Relaxed point defects in Mg2SnSe4 (Pnma)

Each is one defect in a periodic cell, named by the atoms that it adds and removes. Nearby atoms may have rearranged, and its site needn't be the most stable one. Unless it was free, the lattice is the bulk crystal's, which may come from another functional.

One interstitial Ag atom (AgMg8Se16Sn4), relaxed in r2SCAN+rVV10 with the lattice free:
29
Lattice="0.1065 0 -6.6181 0 -7.8471 0 -13.8684 -15.6942 0.2264" pbc="T T T"
Mg -3.681 -5.897 -6.46
Mg -0.242 -7.989 -6.375
Mg -0.242 -3.806 -6.375
Sn -8.027 -13.745 -6.046
Se -12.492 -17.668 -5.222
Se -2.425 -7.926 -4.94
Se -2.425 -3.869 -4.94
Se -9.164 -15.683 -4.85
Se -5.794 -13.745 -4.822
Se -9.164 -11.806 -4.85
Se -12.78 -21.592 -4.69
Se -5.638 -9.821 -4.52
Sn -1.292 -5.897 -3.716
Mg -10.486 -13.745 -3.341
Mg -6.874 -11.776 -3.214
Mg -3.257 -9.821 -3.193
Mg -6.874 -7.865 -3.214
Sn -12.642 -17.668 -2.657
Se -8.138 -13.745 -1.94
Se -11.221 -19.531 -1.617
Se -11.221 -15.805 -1.617
Se -4.574 -11.779 -1.619
Se -7.931 -9.821 -1.595
Se -4.574 -7.863 -1.619
Se -1.036 -1.974 -1.636
Se -1.336 -5.897 -1.076
Ag -12.477 -21.592 -0.719
Sn -5.674 -9.821 -0.418
Mg -10.069 -17.668 0.08
